Relaxed structures from a DFT study of these cases:
- HfCl4 adsorbed on a full inhibitor layer of CF3COOH (bound by CF3COOH + OH* → C2O2F3* + H2O; 4.2 per nm²) on amorphous HfO2 with 6.7 OH per nm²
- the reaction [C2F3O2]* + HfCl4 → Cl* + [C2F3O2]HfCl3* at a full inhibitor layer of CF3COOH (bound by CF3COOH + OH* → C2O2F3* + H2O; 4.2 per nm²) on amorphous HfO2 with 6.7 OH per nm²
- the reaction O-H* + HfCl4 → O-HfCl3* + HCl at a full inhibitor layer of CF3COOH (bound by CF3COOH + OH* → C2O2F3* + H2O; 4.2 per nm²) on amorphous HfO2 with 6.7 OH per nm²
- the reaction HfCl4 → HfCl3* + Cl* at a full inhibitor layer of CF3COOH (bound by CF3COOH + OH* → C2O2F3* + H2O; 4.2 per nm²) on amorphous HfO2 with 6.7 OH per nm²
- HfCl4 adsorbed on a full inhibitor layer of CF3COOH (bound by CF3COOH + OH* → C2O2F3* + H2O; 4.2 per nm²), less one molecule per cell, on amorphous HfO2 with 6.7 OH per nm²
- the reaction [C2F3O2]* + HfCl4 → Cl* + [C2F3O2]HfCl3* at a full inhibitor layer of CF3COOH (bound by CF3COOH + OH* → C2O2F3* + H2O; 4.2 per nm²), less one molecule per cell, on amorphous HfO2 with 6.7 OH per nm²
- the reaction O-H* + HfCl4 → O-HfCl3* + HCl at a full inhibitor layer of CF3COOH (bound by CF3COOH + OH* → C2O2F3* + H2O; 4.2 per nm²), less one molecule per cell, on amorphous HfO2 with 6.7 OH per nm²

They can include metastable forms and reference structures, such as a clean host or a free molecule. Learned potentials proposed many of the starting structures, and made any amorphous part.

A slab (C10F15H9Hf28O68), relaxed in r2SCAN+rVV10 with the first 49 atoms held:
130
Lattice="11.0452 0 0 -0.3012 10.8186 0 0 0 27.5" pbc="T T F"
H 3.936 6.808 6
O 4.147 7.473 6.655
H 0.503 1.544 7.021
H 2.618 3.776 7.005
O 1.034 0.885 7.479
O 1.971 3.436 7.627
H 6.892 8.544 7.691
O 1.544 9.102 7.869
O 9.528 8.735 8.066
Hf 3.057 7.979 8.209
H 4.377 10.627 8.22
O 2.018 6.307 8.3
O 4.565 9.685 8.312
O 6.901 8.257 8.61
Hf -0.088 9.996 8.559
O 10.165 4.413 8.75
Hf 2.333 1.742 8.914
O 4.261 1.958 8.916
Hf 1.026 4.792 8.981
H 6.879 6.044 8.958
O 9.872 0.572 9.287
O 6.962 5.309 9.578
O 7.571 2.533 9.751
Hf 8.725 8.243 9.782
O 1.72 0.124 9.932
Hf 5.617 9.168 10.042
O 1.548 3.061 10.13
Hf 8.717 4.309 10.109
O 3.958 7.954 10.117
Hf 5.618 2.347 10.356
O 9.403 6.454 10.389
O 10.53 9.066 10.431
O 5.564 0.263 10.567
Hf 8.797 1.012 10.78
O 7.66 9.826 10.836
O 0.983 5.385 10.872
O 5.046 4.194 10.951
O 6.887 7.56 10.973
O 9.74 2.813 11.215
Hf 6.206 5.764 11.69
O 1.466 8.172 11.661
Hf 0.733 10.249 11.7
Hf -0.152 6.857 11.828
Hf 0.517 3.438 11.92
O 7.726 4.499 11.956
O 4.279 2.079 12.061
O 6.846 1.814 12.203
Hf 3.387 7.977 12.179
O 5.192 9.052 12.168
O 10.002 0.194 12.225
O 1.042 1.492 12.36
O 4.171 6.132 12.356
O 10.267 5.05 12.568
O 2.827 10.176 12.583
Hf 5.189 0.314 12.693
Hf 4.017 3.964 12.76
O 9.373 8.111 12.778
Hf 7.35 8.708 12.791
O 2.066 4.102 13.222
O 6.79 6.852 13.459
Hf 7.449 3.163 13.573
O 5.781 4.37 13.569
O 6.65 10.449 13.646
O 0.422 9.905 13.687
O 0.391 6.858 13.908
Hf 10.758 1.057 13.979
O -0.047 3.137 14.066
O 8.819 1.736 14.174
O 2.894 8.084 14.222
Hf 10.31 5.119 14.539
O 4.344 0.262 14.647
O 3.837 3.093 14.749
Hf 10.092 8.605 14.724
Hf 2.239 10.026 14.657
O 8.346 4.694 14.775
O 7.887 8.644 14.913
O 6.44 1.977 15.002
H 5.751 4.977 14.977
O 1.64 1.162 15.079
Hf 1.806 3.211 15.112
Hf 7.919 0.286 15.302
Hf 7.548 6.599 15.323
O 9.566 10.512 15.261
Hf 1.756 6.925 15.51
O 9.556 6.779 15.599
O 0.907 4.975 15.71
O 3.409 5.869 15.844
O 0.819 8.703 15.805
O 5.962 5.392 15.888
Hf 4.718 1.758 15.955
O 10.624 2.357 16.504
O 3.085 9.45 16.692
O 6.229 0.176 16.858
O 8.467 1.819 16.888
O 2.946 3.235 17.006
C 9.521 2.487 17.051
Hf 4.388 4.938 17.164
O 5.483 3.13 17.401
H 6.449 3.194 17.405
O 7.26 7.16 17.407
O 7.829 10.077 17.434
O 3.609 0.687 17.535
C 3.078 10.276 17.625
O 1.453 6.824 17.698
H 2.565 2.896 17.825
C 6.75 10.57 17.751
F 8.159 4.264 17.872
F 10.301 4.539 18.021
C 9.341 3.62 18.095
C 6.688 6.718 18.421
O 5.622 6.056 18.484
C 1.924 6.171 18.637
O 3.006 5.519 18.673
F 1.342 9.56 19.032
C 2.669 9.735 19.016
F 3.25 8.548 19.248
C 6.376 10.715 19.236
F 9.302 3.133 19.334
F 5.911 0.966 19.441
F 5.682 9.619 19.605
F 8.188 8.027 19.73
F -0.052 6.739 19.849
C 7.381 6.975 19.788
C 1.122 6.131 19.962
F 2.996 10.568 19.998
F 7.457 10.809 19.993
F 8.112 5.893 20.102
F 0.911 4.853 20.317
F 6.483 7.163 20.751
F 1.82 6.721 20.938

A slab (C10Cl4F15H9Hf29O68), relaxed in r2SCAN+rVV10 with the first 49 atoms held:
135
Lattice="11.0452 0 0 -0.3012 10.8186 0 0 0 30" pbc="T T F"
H 3.936 6.808 6
O 4.147 7.473 6.655
H 0.503 1.544 7.021
H 2.618 3.776 7.005
O 1.034 0.885 7.479
O 1.971 3.436 7.627
H 6.892 8.544 7.691
O 1.544 9.102 7.87
O 9.528 8.735 8.066
Hf 3.057 7.979 8.209
H 4.377 10.627 8.22
O 2.018 6.307 8.3
O 4.565 9.685 8.312
O 6.901 8.257 8.61
Hf -0.088 9.996 8.559
O 10.165 4.413 8.75
Hf 2.333 1.742 8.914
O 4.261 1.958 8.916
Hf 1.026 4.792 8.981
H 6.879 6.044 8.958
O 9.872 0.572 9.287
O 6.962 5.309 9.578
O 7.571 2.533 9.751
Hf 8.725 8.243 9.782
O 1.72 0.124 9.932
Hf 5.617 9.168 10.042
O 1.548 3.061 10.13
Hf 8.717 4.309 10.109
O 3.958 7.954 10.117
Hf 5.618 2.347 10.356
O 9.403 6.454 10.389
O 10.53 9.066 10.431
O 5.564 0.263 10.567
Hf 8.797 1.012 10.78
O 7.66 9.826 10.836
O 0.983 5.385 10.872
O 5.046 4.194 10.951
O 6.887 7.56 10.973
O 9.74 2.813 11.216
Hf 6.206 5.764 11.69
O 1.466 8.172 11.661
Hf 0.733 10.249 11.7
Hf -0.152 6.857 11.828
Hf 0.517 3.438 11.92
O 7.726 4.499 11.956
O 4.279 2.079 12.061
O 6.846 1.814 12.203
Hf 3.387 7.977 12.179
O 5.192 9.052 12.168
O 10.009 0.199 12.222
O 1.046 1.497 12.367
O 4.174 6.134 12.36
O 10.262 5.053 12.571
O 2.826 10.159 12.584
Hf 5.202 0.32 12.694
Hf 4.012 3.964 12.749
O 9.37 8.114 12.776
Hf 7.349 8.7 12.79
O 2.061 4.12 13.215
O 6.797 6.843 13.464
Hf 7.456 3.167 13.567
O 5.779 4.375 13.573
O 6.664 10.443 13.63
O 0.42 9.911 13.686
O 0.387 6.864 13.916
Hf 10.76 1.058 13.99
O -0.045 3.144 14.063
O 8.823 1.735 14.156
O 2.903 8.056 14.252
Hf 10.315 5.129 14.541
O 4.347 0.259 14.631
O 3.825 3.114 14.709
Hf 10.086 8.602 14.718
Hf 2.242 10.02 14.654
O 8.34 4.699 14.791
O 6.44 1.958 14.941
O 7.875 8.637 14.924
H 5.721 4.976 14.988
O 1.671 1.156 15.07
Hf 1.809 3.203 15.103
Hf 7.911 0.29 15.289
Hf 7.539 6.6 15.336
O 9.553 10.505 15.259
O 9.549 6.782 15.602
Hf 1.745 6.949 15.572
O 0.928 4.979 15.708
O 0.813 8.727 15.791
Hf 4.713 1.777 15.916
O 5.908 5.424 15.894
O 3.359 6.03 16.281
O 10.662 2.23 16.426
O 6.206 0.194 16.792
O 3.01 9.56 16.75
O 8.486 1.824 16.86
O 2.99 3.268 16.969
C 9.606 2.363 17.061
H 6.6 3.172 17.122
O 5.64 3.136 17.238
Hf 4.478 4.907 17.297
O 3.629 0.807 17.529
O 7.282 7.15 17.459
O 7.77 10.123 17.502
C 2.974 10.428 17.642
O 1.145 6.945 17.673
C 6.675 10.62 17.745
H 2.667 2.894 17.8
F 8.653 4.294 18.035
C 9.585 3.334 18.264
F 10.767 3.936 18.439
O 5.485 6.281 18.492
C 6.595 6.882 18.457
C 1.188 6.556 18.838
F 9.884 6.574 18.771
F 1.001 10.075 18.82
C 2.332 10.049 18.993
C 6.168 10.816 19.185
F 5.894 1.187 19.334
F 9.255 2.71 19.39
O 2.193 6.063 19.432
F 2.688 8.816 19.368
F 5.234 9.862 19.416
C -0.141 6.725 19.614
Cl 4.03 3.862 19.688
F 8.047 8.2 19.819
C 7.132 7.245 19.867
F 2.949 0.082 19.959
F -0.205 7.946 20.144
F 7.136 10.693 20.073
F 7.677 6.136 20.388
F 10.789 5.823 20.596
F 6.138 7.636 20.66
Hf 2.851 5.398 21.358
Cl 1.524 3.755 22.256
Cl 2.076 7.392 22.269
Cl 4.848 5.367 22.536

A slab (C10Cl4F15H9Hf29O68), relaxed in r2SCAN+rVV10 with the first 49 atoms held:
135
Lattice="11.0452 0 0 -0.3012 10.8186 0 0 0 30" pbc="T T F"
H 3.936 6.808 6
O 4.147 7.473 6.655
H 0.503 1.544 7.021
H 2.618 3.776 7.005
O 1.034 0.885 7.479
O 1.971 3.436 7.627
H 6.892 8.544 7.691
O 1.544 9.102 7.87
O 9.528 8.735 8.066
Hf 3.057 7.979 8.209
H 4.377 10.627 8.22
O 2.018 6.307 8.3
O 4.565 9.685 8.312
O 6.901 8.257 8.61
Hf -0.088 9.996 8.559
O 10.165 4.413 8.75
Hf 2.333 1.742 8.914
O 4.261 1.958 8.916
Hf 1.026 4.792 8.981
H 6.879 6.044 8.958
O 9.872 0.572 9.287
O 6.962 5.309 9.578
O 7.571 2.533 9.751
Hf 8.725 8.243 9.782
O 1.72 0.124 9.932
Hf 5.617 9.168 10.042
O 1.548 3.061 10.13
Hf 8.717 4.309 10.109
O 3.958 7.954 10.117
Hf 5.618 2.347 10.356
O 9.403 6.454 10.389
O 10.53 9.066 10.431
O 5.564 0.263 10.567
Hf 8.797 1.012 10.78
O 7.66 9.826 10.836
O 0.983 5.385 10.872
O 5.046 4.194 10.951
O 6.887 7.56 10.973
O 9.74 2.813 11.216
Hf 6.206 5.764 11.69
O 1.466 8.172 11.661
Hf 0.733 10.249 11.7
Hf -0.152 6.857 11.828
Hf 0.517 3.438 11.92
O 7.726 4.499 11.956
O 4.279 2.079 12.061
O 6.846 1.814 12.203
Hf 3.387 7.977 12.179
O 5.192 9.052 12.168
O 10.009 0.197 12.223
O 1.047 1.495 12.366
O 4.173 6.135 12.36
O 10.263 5.052 12.571
O 2.826 10.169 12.586
Hf 5.197 0.319 12.695
Hf 4.013 3.963 12.756
O 9.374 8.112 12.777
Hf 7.349 8.701 12.789
O 2.061 4.122 13.225
O 6.793 6.844 13.463
Hf 7.442 3.168 13.571
O 5.772 4.371 13.584
O 6.66 10.443 13.633
O 0.425 9.905 13.69
O 0.39 6.86 13.907
Hf 10.76 1.061 13.985
O -0.04 3.143 14.068
O 8.822 1.744 14.166
O 2.902 8.072 14.232
Hf 10.31 5.12 14.541
O 4.348 0.262 14.639
O 3.813 3.074 14.71
Hf 10.086 8.603 14.72
Hf 2.244 10.037 14.656
O 8.338 4.696 14.787
O 7.884 8.634 14.914
O 6.437 1.954 14.965
O 1.65 1.159 15.085
Hf 1.812 3.212 15.121
H 5.705 5.001 15.057
Hf 7.914 0.292 15.289
Hf 7.54 6.599 15.331
O 9.56 10.508 15.251
Hf 1.757 6.942 15.51
O 9.553 6.778 15.602
O 0.922 4.989 15.707
O 0.814 8.696 15.809
Hf 4.71 1.779 15.939
O 5.919 5.449 15.942
O 3.391 5.937 16.062
O 10.62 2.312 16.463
O 3.058 9.499 16.702
O 6.236 0.176 16.838
O 8.457 1.821 16.873
C 9.531 2.456 17.034
O 2.991 3.275 17.014
H 6.534 3.286 17.123
O 5.577 3.199 17.228
Hf 4.399 4.964 17.307
O 7.288 7.167 17.444
O 7.832 10.072 17.416
O 3.649 0.735 17.529
C 3.081 10.333 17.628
O 1.366 6.877 17.72
C 6.749 10.559 17.73
H 2.565 2.934 17.829
F 8.279 4.321 17.826
C 9.394 3.58 18.091
F 10.43 4.417 18.06
C 6.609 6.86 18.437
O 5.451 6.362 18.461
C 1.695 6.273 18.731
O 2.709 5.516 18.927
F 1.303 9.762 19.018
C 2.642 9.827 19.018
F 3.129 8.595 19.244
C 6.354 10.673 19.209
F 9.26 3.091 19.32
F 5.898 0.924 19.427
F 5.638 9.571 19.53
F 10.525 6.544 19.562
Cl 1.566 2.705 19.715
C 7.27 7.036 19.83
F 8.16 8.021 19.823
C 0.733 6.493 19.938
Cl 4.981 3.728 20.047
F 3.029 10.621 20.005
F 7.42 10.73 19.991
F 7.907 5.884 20.117
F 1.023 7.567 20.636
F 0.842 5.398 20.813
F 6.372 7.257 20.779
Hf 2.91 4.284 20.971
Cl 3.496 6.35 21.915
Cl 2.784 3.082 22.933

A slab (C10F15H9Hf28O68), relaxed in r2SCAN+rVV10 with the first 49 atoms held:
130
Lattice="11.0452 0 0 -0.3012 10.8186 0 0 0 27.5" pbc="T T F"
H 3.936 6.808 6
O 4.147 7.473 6.655
H 0.503 1.544 7.021
H 2.618 3.776 7.005
O 1.034 0.885 7.479
O 1.971 3.436 7.627
H 6.892 8.544 7.691
O 1.544 9.102 7.869
O 9.528 8.735 8.066
Hf 3.057 7.979 8.209
H 4.377 10.627 8.22
O 2.018 6.307 8.3
O 4.565 9.685 8.312
O 6.901 8.257 8.61
Hf -0.088 9.996 8.559
O 10.165 4.413 8.75
Hf 2.333 1.742 8.914
O 4.261 1.958 8.916
Hf 1.026 4.792 8.981
H 6.879 6.044 8.958
O 9.872 0.572 9.287
O 6.962 5.309 9.578
O 7.571 2.533 9.751
Hf 8.725 8.243 9.782
O 1.72 0.124 9.932
Hf 5.617 9.168 10.042
O 1.548 3.061 10.13
Hf 8.717 4.309 10.109
O 3.958 7.954 10.117
Hf 5.618 2.347 10.356
O 9.403 6.454 10.389
O 10.53 9.066 10.431
O 5.564 0.263 10.567
Hf 8.797 1.012 10.78
O 7.66 9.826 10.836
O 0.983 5.385 10.872
O 5.046 4.194 10.951
O 6.887 7.56 10.973
O 9.74 2.813 11.215
Hf 6.206 5.764 11.69
O 1.466 8.172 11.661
Hf 0.733 10.249 11.7
Hf -0.152 6.857 11.828
Hf 0.517 3.438 11.92
O 7.726 4.499 11.956
O 4.279 2.079 12.061
O 6.846 1.814 12.203
Hf 3.387 7.977 12.179
O 5.192 9.052 12.168
O 10.003 0.194 12.225
O 1.042 1.492 12.36
O 4.172 6.132 12.356
O 10.267 5.05 12.565
O 2.828 10.175 12.584
Hf 5.188 0.314 12.693
Hf 4.017 3.964 12.761
O 9.375 8.11 12.779
Hf 7.351 8.708 12.79
O 2.067 4.103 13.223
O 6.791 6.853 13.459
Hf 7.45 3.162 13.573
O 5.782 4.371 13.571
O 6.649 10.448 13.645
O 0.423 9.905 13.688
O 0.392 6.855 13.908
Hf 10.759 1.058 13.982
O -0.046 3.138 14.062
O 8.819 1.735 14.172
O 2.891 8.082 14.223
Hf 10.309 5.119 14.537
O 4.345 0.261 14.648
O 3.839 3.093 14.749
Hf 10.093 8.606 14.724
Hf 2.241 10.024 14.657
O 8.345 4.696 14.769
O 7.888 8.646 14.912
O 6.44 1.976 15.001
H 5.754 4.978 14.971
O 1.644 1.164 15.076
Hf 1.808 3.212 15.112
Hf 7.919 0.284 15.3
Hf 7.549 6.601 15.322
O 9.566 10.512 15.262
Hf 1.752 6.923 15.514
O 9.558 6.779 15.6
O 0.899 4.971 15.718
O 3.403 5.861 15.838
O 0.819 8.703 15.808
O 5.962 5.397 15.884
Hf 4.719 1.757 15.957
O 10.624 2.332 16.483
O 3.09 9.445 16.688
O 6.232 0.179 16.864
O 8.465 1.82 16.885
C 9.531 2.468 17.048
O 2.953 3.228 17.005
Hf 4.389 4.938 17.158
O 5.495 3.137 17.395
H 6.461 3.2 17.381
O 7.256 7.17 17.405
O 7.833 10.077 17.43
O 3.615 0.681 17.535
C 3.096 10.267 17.624
O 1.461 6.825 17.703
H 2.566 2.899 17.826
F 8.263 4.323 17.826
C 6.76 10.58 17.753
C 9.374 3.585 18.112
F 10.406 4.423 18.133
C 6.676 6.734 18.416
O 5.605 6.079 18.473
C 1.932 6.172 18.642
O 3.003 5.503 18.67
C 2.717 9.714 19.018
F 1.395 9.514 19.055
F 3.326 8.537 19.231
C 6.408 10.75 19.241
F 9.208 3.071 19.33
F 5.939 0.999 19.44
F 5.729 9.656 19.642
F 8.171 8.036 19.736
C 7.362 6.986 19.786
F -0.04 6.74 19.859
F 7.803 0.046 19.977
C 1.149 6.162 19.98
F 3.045 10.547 19.999
F 8.09 5.901 20.099
F 0.975 4.898 20.392
F 6.46 7.171 20.746
F 1.846 6.809 20.922

A slab (C8Cl4F12H10Hf29O67), relaxed in r2SCAN+rVV10 with the first 49 atoms held:
130
Lattice="11.0452 0 0 -0.3012 10.8186 0 0 0 30" pbc="T T F"
H 3.936 6.808 6
O 4.147 7.473 6.655
H 0.503 1.544 7.021
H 2.618 3.776 7.005
O 1.034 0.885 7.479
O 1.971 3.436 7.627
H 6.892 8.544 7.691
O 1.544 9.102 7.87
O 9.528 8.735 8.066
Hf 3.057 7.979 8.209
H 4.377 10.627 8.22
O 2.018 6.307 8.3
O 4.565 9.685 8.312
O 6.901 8.257 8.61
Hf -0.088 9.996 8.559
O 10.165 4.413 8.75
Hf 2.333 1.742 8.914
O 4.261 1.958 8.916
Hf 1.026 4.792 8.981
H 6.879 6.044 8.958
O 9.872 0.572 9.287
O 6.962 5.309 9.578
O 7.571 2.533 9.751
Hf 8.725 8.243 9.782
O 1.72 0.124 9.932
Hf 5.617 9.168 10.042
O 1.548 3.061 10.13
Hf 8.717 4.309 10.109
O 3.958 7.954 10.117
Hf 5.618 2.347 10.356
O 9.403 6.454 10.389
O 10.53 9.066 10.431
O 5.564 0.263 10.567
Hf 8.797 1.012 10.78
O 7.66 9.826 10.836
O 0.983 5.385 10.872
O 5.046 4.194 10.951
O 6.887 7.56 10.973
O 9.74 2.813 11.216
Hf 6.206 5.764 11.69
O 1.466 8.172 11.661
Hf 0.733 10.249 11.7
Hf -0.152 6.857 11.828
Hf 0.517 3.438 11.92
O 7.726 4.499 11.956
O 4.279 2.079 12.061
O 6.846 1.814 12.203
Hf 3.387 7.977 12.179
O 5.192 9.052 12.168
O 9.989 0.198 12.238
O 1.032 1.489 12.369
O 4.177 6.134 12.365
O 10.271 5.049 12.579
O 2.81 10.173 12.571
Hf 5.176 0.306 12.669
Hf 4.045 3.951 12.788
O 9.373 8.108 12.775
Hf 7.349 8.716 12.791
O 2.094 4.091 13.224
Hf 7.489 3.175 13.545
O 6.776 6.857 13.464
O 5.81 4.371 13.585
O 6.641 10.468 13.606
O 0.408 9.91 13.688
O 0.396 6.858 13.907
Hf 10.751 1.058 14.007
O -0.027 3.137 14.069
O 8.823 1.734 14.179
O 2.931 8.102 14.243
O 4.338 0.257 14.612
Hf 10.331 5.11 14.553
Hf 10.086 8.594 14.718
Hf 2.213 10.039 14.659
O 3.879 3.046 14.774
O 8.362 4.683 14.78
O 7.886 8.659 14.898
O 6.49 2.053 15.008
O 1.649 1.15 15.089
Hf 1.856 3.192 15.121
H 5.799 4.828 15.134
Hf 7.896 0.261 15.28
Hf 7.525 6.558 15.307
O 9.557 10.488 15.306
Hf 1.782 6.92 15.497
O 9.531 6.776 15.586
O 0.951 4.98 15.692
O 0.848 8.701 15.783
Hf 4.853 1.663 15.93
O 3.463 5.915 15.93
O 6.021 5.244 16.028
O 10.601 2.281 16.447
O 6.281 0.038 16.604
O 2.965 9.787 16.784
O 8.525 1.571 16.966
O 2.886 3.312 17.02
C 9.534 2.318 17.074
Hf 4.354 4.96 17.281
O 7.185 7.349 17.267
H 6.492 0.101 17.553
O 5.366 2.965 17.619
O 1.392 6.905 17.647
H 6.328 3.059 17.727
H 2.411 3.06 17.839
C 3.224 10.389 17.824
O 3.996 0.748 17.913
F 10.176 4.476 17.884
C 9.375 3.433 18.145
F 8.105 3.919 18.159
O 5.389 6.515 18.327
C 6.467 7.143 18.267
C 1.808 6.245 18.612
O 2.858 5.558 18.687
F 3.52 8.437 19.108
C 2.943 9.634 19.135
F 1.64 9.493 19.317
F 9.649 2.977 19.362
F 7.838 8.72 19.404
Cl 6.654 0.792 19.582
C 7.018 7.693 19.607
F -0.179 6.938 19.732
Cl 2.193 2.241 19.762
Hf 4.59 1.978 19.869
C 0.97 6.294 19.915
Cl 5.176 4.234 20.214
F 7.707 6.703 20.194
F 3.453 10.311 20.191
F 0.706 5.058 20.341
F 6.036 8.072 20.419
F 1.67 6.929 20.865
Cl 4.575 1.553 22.141

A slab (C8Cl4F12H10Hf29O67), relaxed in r2SCAN+rVV10 with the first 49 atoms held:
130
Lattice="11.0452 0 0 -0.3012 10.8186 0 0 0 30" pbc="T T F"
H 3.936 6.808 6
O 4.147 7.473 6.655
H 0.503 1.544 7.021
H 2.618 3.776 7.005
O 1.034 0.885 7.479
O 1.971 3.436 7.627
H 6.892 8.544 7.691
O 1.544 9.102 7.87
O 9.528 8.735 8.066
Hf 3.057 7.979 8.209
H 4.377 10.627 8.22
O 2.018 6.307 8.3
O 4.565 9.685 8.312
O 6.901 8.257 8.61
Hf -0.088 9.996 8.559
O 10.165 4.413 8.75
Hf 2.333 1.742 8.914
O 4.261 1.958 8.916
Hf 1.026 4.792 8.981
H 6.879 6.044 8.958
O 9.872 0.572 9.287
O 6.962 5.309 9.578
O 7.571 2.533 9.751
Hf 8.725 8.243 9.782
O 1.72 0.124 9.932
Hf 5.617 9.168 10.042
O 1.548 3.061 10.13
Hf 8.717 4.309 10.109
O 3.958 7.954 10.117
Hf 5.618 2.347 10.356
O 9.403 6.454 10.389
O 10.53 9.066 10.431
O 5.564 0.263 10.567
Hf 8.797 1.012 10.78
O 7.66 9.826 10.836
O 0.983 5.385 10.872
O 5.046 4.194 10.951
O 6.887 7.56 10.973
O 9.74 2.813 11.216
Hf 6.206 5.764 11.69
O 1.466 8.172 11.661
Hf 0.733 10.249 11.7
Hf -0.152 6.857 11.828
Hf 0.517 3.438 11.92
O 7.726 4.499 11.956
O 4.279 2.079 12.061
O 6.846 1.814 12.203
Hf 3.387 7.977 12.179
O 5.192 9.052 12.168
O 9.985 0.196 12.237
O 1.026 1.488 12.358
O 4.174 6.129 12.357
O 10.28 5.049 12.585
O 2.811 10.175 12.573
Hf 5.189 0.315 12.683
Hf 4.034 3.958 12.778
O 9.374 8.11 12.79
Hf 7.353 8.712 12.789
O 2.086 4.071 13.229
O 6.788 6.859 13.459
Hf 7.481 3.171 13.553
O 5.804 4.378 13.558
O 6.657 10.46 13.61
O 0.407 9.905 13.69
O 0.399 6.852 13.92
Hf 10.753 1.055 13.993
O -0.032 3.136 14.085
O 8.833 1.759 14.19
O 2.894 8.079 14.202
O 4.345 0.246 14.623
Hf 10.327 5.119 14.564
Hf 10.09 8.611 14.732
Hf 2.232 10.026 14.654
O 3.886 3.111 14.813
O 8.355 4.707 14.758
H 5.802 4.92 14.938
O 7.874 8.659 14.932
O 6.463 1.995 14.955
O 1.646 1.153 15.062
Hf 1.835 3.193 15.125
Hf 7.876 0.3 15.28
Hf 7.54 6.595 15.314
O 9.538 10.509 15.294
Hf 1.787 6.924 15.505
O 9.547 6.794 15.596
O 0.934 4.971 15.73
O 3.436 5.854 15.805
O 0.842 8.706 15.8
O 5.999 5.319 15.87
Hf 4.804 1.677 15.971
O 10.647 2.301 16.527
O 3.172 9.325 16.627
O 6.324 0.102 16.698
O 8.525 1.67 16.97
O 2.937 3.164 17.027
C 9.549 2.39 17.093
Hf 4.397 4.832 17.077
O 7.175 7.186 17.391
O 3.721 0.55 17.487
O 5.504 3.035 17.454
H 6.467 3.093 17.527
F 9.69 4.742 17.469
C 3.442 10.111 17.545
H 6.544 0.134 17.636
O 1.556 6.863 17.714
H 2.528 2.887 17.857
C 9.406 3.577 18.091
Cl 10.07 9.248 18.319
O 5.64 5.904 18.439
C 6.587 6.718 18.388
F 8.16 3.704 18.584
O 3.043 5.433 18.619
C 2.002 6.141 18.618
F 4.16 8.232 18.834
C 3.81 9.524 18.922
F 10.247 3.455 19.118
F 4.838 10.191 19.461
F -0.086 6.333 19.741
F 2.766 9.619 19.749
C 7.129 7.196 19.757
F 7.271 8.538 19.753
C 1.214 6.142 19.951
F 8.33 6.649 19.966
Cl 8.111 0.814 20.216
Hf 9.753 10.381 20.29
Cl 0.775 1.025 20.506
F 1.373 4.995 20.611
F 1.669 7.142 20.725
F 6.328 6.871 20.759
Cl 9.767 8.954 22.094

A slab (C8Cl4F12H10Hf29O67), relaxed in r2SCAN+rVV10 with the first 49 atoms held:
130
Lattice="11.0452 0 0 -0.3012 10.8186 0 0 0 30" pbc="T T F"
H 3.936 6.808 6
O 4.147 7.473 6.655
H 0.503 1.544 7.021
H 2.618 3.776 7.005
O 1.034 0.885 7.479
O 1.971 3.436 7.627
H 6.892 8.544 7.691
O 1.544 9.102 7.87
O 9.528 8.735 8.066
Hf 3.057 7.979 8.209
H 4.377 10.627 8.22
O 2.018 6.307 8.3
O 4.565 9.685 8.312
O 6.901 8.257 8.61
Hf -0.088 9.996 8.559
O 10.165 4.413 8.75
Hf 2.333 1.742 8.914
O 4.261 1.958 8.916
Hf 1.026 4.792 8.981
H 6.879 6.044 8.958
O 9.872 0.572 9.287
O 6.962 5.309 9.578
O 7.571 2.533 9.751
Hf 8.725 8.243 9.782
O 1.72 0.124 9.932
Hf 5.617 9.168 10.042
O 1.548 3.061 10.13
Hf 8.717 4.309 10.109
O 3.958 7.954 10.117
Hf 5.618 2.347 10.356
O 9.403 6.454 10.389
O 10.53 9.066 10.431
O 5.564 0.263 10.567
Hf 8.797 1.012 10.78
O 7.66 9.826 10.836
O 0.983 5.385 10.872
O 5.046 4.194 10.951
O 6.887 7.56 10.973
O 9.74 2.813 11.216
Hf 6.206 5.764 11.69
O 1.466 8.172 11.661
Hf 0.733 10.249 11.7
Hf -0.152 6.857 11.828
Hf 0.517 3.438 11.92
O 7.726 4.499 11.956
O 4.279 2.079 12.061
O 6.846 1.814 12.203
Hf 3.387 7.977 12.179
O 5.192 9.052 12.168
O 9.99 0.198 12.237
O 1.033 1.489 12.369
O 4.179 6.135 12.365
O 10.27 5.049 12.578
O 2.81 10.173 12.57
Hf 5.176 0.306 12.669
Hf 4.045 3.951 12.787
O 9.373 8.108 12.775
Hf 7.348 8.715 12.791
O 2.094 4.092 13.224
Hf 7.488 3.177 13.544
O 6.776 6.855 13.464
O 5.809 4.37 13.587
O 6.642 10.467 13.606
O 0.407 9.91 13.688
O 0.396 6.858 13.906
Hf 10.752 1.059 14.008
O -0.027 3.137 14.066
O 8.824 1.737 14.178
O 2.932 8.101 14.241
O 4.338 0.254 14.611
Hf 10.332 5.11 14.553
Hf 10.085 8.594 14.718
Hf 2.212 10.037 14.658
O 3.877 3.043 14.771
O 8.362 4.683 14.781
O 7.885 8.655 14.898
O 6.488 2.053 15.005
O 1.649 1.148 15.089
Hf 1.856 3.192 15.121
H 5.799 4.826 15.14
Hf 7.895 0.267 15.279
Hf 7.524 6.559 15.308
O 9.554 10.488 15.306
Hf 1.784 6.918 15.496
O 9.531 6.777 15.585
O 0.953 4.98 15.688
O 0.847 8.7 15.781
Hf 4.851 1.662 15.926
O 3.463 5.916 15.937
O 6.022 5.243 16.034
O 10.604 2.283 16.445
O 6.284 0.04 16.602
O 2.966 9.782 16.782
O 8.524 1.587 16.963
O 2.887 3.309 17.021
C 9.534 2.332 17.068
Hf 4.354 4.96 17.289
O 7.186 7.348 17.271
H 6.492 0.106 17.553
O 5.368 2.961 17.616
O 1.386 6.903 17.644
H 6.33 3.055 17.72
H 2.412 3.056 17.839
F 10.157 4.515 17.828
C 3.224 10.385 17.821
O 3.997 0.744 17.909
C 9.379 3.463 18.126
F 8.103 3.929 18.163
O 5.386 6.521 18.329
C 6.468 7.142 18.271
C 1.799 6.241 18.61
O 2.85 5.558 18.689
F 3.5 8.43 19.108
C 2.939 9.634 19.134
F 9.691 3.037 19.343
F 1.635 9.51 19.321
F 7.889 8.667 19.421
Cl 6.661 0.781 19.57
C 7.017 7.683 19.616
F 10.839 6.917 19.713
Cl 2.199 2.239 19.762
Hf 4.597 1.973 19.859
C 0.948 6.285 19.907
Cl 5.174 4.235 20.2
F 7.646 6.672 20.235
F 3.461 10.307 20.188
F 0.693 5.049 20.337
F 6.036 8.119 20.401
F 1.634 6.931 20.861
Cl 4.593 1.554 22.132
